Relaxed surfaces of AgWPd2 (P63/mmc)

Miller indices refer to the conventional cell with roughly a = 2.8 Å, c = 18.4 Å. A slab's termination, or an adsorbate's site, needn't be the most stable one. Unless it was free, the lattice is the bulk crystal's, which may come from another functional.

A (0001) slab with H added as an adsorbate (Ag6HPd12W6), relaxed in RPBE with the first 18 atoms held:
25
Lattice="0 4.9689 0 -4.3032 2.4844 0 0 0 30.7692" pbc="T T F"
Ag 0 0 6.132
Ag -1.434 2.484 6.132
Ag -2.869 4.969 6.132
Pd -1.434 0.828 8.572
Pd -2.869 3.313 8.572
Pd 0 3.313 8.572
W -2.869 1.656 10.74
W 0 1.656 10.74
W -1.434 4.141 10.74
Pd -1.434 0.828 12.909
Pd -2.869 3.313 12.909
Pd 0 3.313 12.909
Ag 0 0 15.36
Ag -1.434 2.484 15.36
Ag -2.869 4.969 15.36
Pd -2.869 1.656 17.811
Pd 0 1.656 17.811
Pd -1.434 4.141 17.811
W -1.434 0.828 19.988
W -2.869 3.313 19.969
W 0 3.313 19.969
Pd -2.854 1.648 22.159
Pd -0.015 1.648 22.159
Pd -1.434 4.158 22.159
H -1.434 0.828 23.063

A (0001) slab with H added as an adsorbate (Ag6HPd12W6), relaxed in RPBE with the first 18 atoms held:
25
Lattice="0 4.9689 0 -4.3032 2.4844 0 0 0 30.7692" pbc="T T F"
Ag 0 0 6.132
Ag -1.434 2.484 6.132
Ag -2.869 4.969 6.132
Pd -1.434 0.828 8.572
Pd -2.869 3.313 8.572
Pd 0 3.313 8.572
W -2.869 1.656 10.74
W 0 1.656 10.74
W -1.434 4.141 10.74
Pd -1.434 0.828 12.909
Pd -2.869 3.313 12.909
Pd 0 3.313 12.909
Ag 0 0 15.36
Ag -1.434 2.484 15.36
Ag -2.869 4.969 15.36
Pd -2.869 1.656 17.811
Pd 0 1.656 17.811
Pd -1.434 4.141 17.811
W -1.441 0.832 19.981
W -2.862 3.317 19.981
W 0 3.305 19.981
Pd 0 1.63 22.152
Pd -2.891 1.669 22.152
Pd -1.412 4.154 22.152
H 0 0 23.114

A (0001) slab with H added as an adsorbate (Ag6HPd12W6), relaxed in RPBE with the first 18 atoms held:
25
Lattice="0 4.9689 0 -4.3032 2.4844 0 0 0 30.7692" pbc="T T F"
Ag 0 0 6.132
Ag -1.434 2.484 6.132
Ag -2.869 4.969 6.132
Pd -1.434 0.828 8.572
Pd -2.869 3.313 8.572
Pd 0 3.313 8.572
W -2.869 1.656 10.74
W 0 1.656 10.74
W -1.434 4.141 10.74
Pd -1.434 0.828 12.909
Pd -2.869 3.313 12.909
Pd 0 3.313 12.909
Ag 0 0 15.36
Ag -1.434 2.484 15.36
Ag -2.869 4.969 15.36
Pd -2.869 1.656 17.811
Pd 0 1.656 17.811
Pd -1.434 4.141 17.811
W -2.864 3.31 19.978
W 0 3.318 19.978
W -1.439 5.794 19.978
Pd -2.869 1.656 22.144
Pd 0 1.656 22.121
Pd -1.434 4.141 22.144
H 0 1.656 23.745
